Computed properties of In2ZrC (P63/mmc)

In2ZrC was modelled from Sc2SnN (P63/mmc; itself a constructed crystal) by replacing Sc by In, then replacing N by C, then replacing Sn by Zr.

We optimised the atoms and lattice with plane-wave r2SCAN, keeping the symmetry. For comparison we relaxed it with the hybrid HSE06, PBEsol and the machine-learned potential PET-OMAD-S.

Computing times, on virtual CPUs of a shared AMD EPYC server
Method | k-points | One run
r2SCAN | 10×10×2 | 27 s on 1 CPU
PBEsol | 10×10×2 | 19 s on 1 CPU
r2SCAN+SOC | 10×10×2 | 1.9 min on 2 CPUs
HSE06 | 8×8×2 | 46 s on 2 CPUs
PET-OMAD-S | n/a | under 1 s on 1 CPU
One run is the wall time to compute the 8-atom cell from scratch, at fixed geometry with those k-points, plus any analysis of its bands, orbitals and charges, which differs between methods.

The formation energy's elemental references include diamond-cubic C. HSE06 tends to make a metal's bands too wide and its moments too large, so a GGA is often nearer to measurement. The density of states is a broadened average over interpolated bands, and can be 20% or more from the value at the Fermi level itself.

data_In2ZrC
_symmetry_space_group_name_H-M 'P63/mmc'
_symmetry_Int_Tables_number 194
_cell_length_a 3.303
_cell_length_b 3.303
_cell_length_c 15.93
_cell_angle_alpha 90
_cell_angle_beta 90
_cell_angle_gamma 120
loop_
_atom_site_label
_atom_site_fract_x
_atom_site_fract_y
_atom_site_fract_z
C1 0 0 0
In1 0.6667 0.3333 0.0874
Zr1 0.3333 0.6667 0.25

Property | r2SCAN | HSE06 | PBEsol | PET-OMAD-S
Formation energy (eV/atom) | 0.621 | 0.738 | 0.677 | 0.679
Volume per atom (Å³) | 18.81 | 18.85 | 18.23 | 18.38
Bulk modulus (GPa) | 96 | 86 | 102 | 104
Density of states at E_F (states/eV per atom) | 0.82 | 0.63 | 0.82 | n/a
Shear modulus (GPa) | 34 | n/a | 39 | 47
Debye temperature from elasticity (K) | 272 | n/a | 286 | 316
Highest phonon at Γ (cm⁻¹) | n/a | n/a | 402 | 390

It has no band gap in r2SCAN. It has none in HSE06 either.

At 0 K, PBEsol finds no imaginary vibration at the zone centre, though PET-OMAD-S finds it unstable, with imaginary vibration in a supercell of 32 atoms (down to 74i cm⁻¹). In r2SCAN it is unstable against its elements.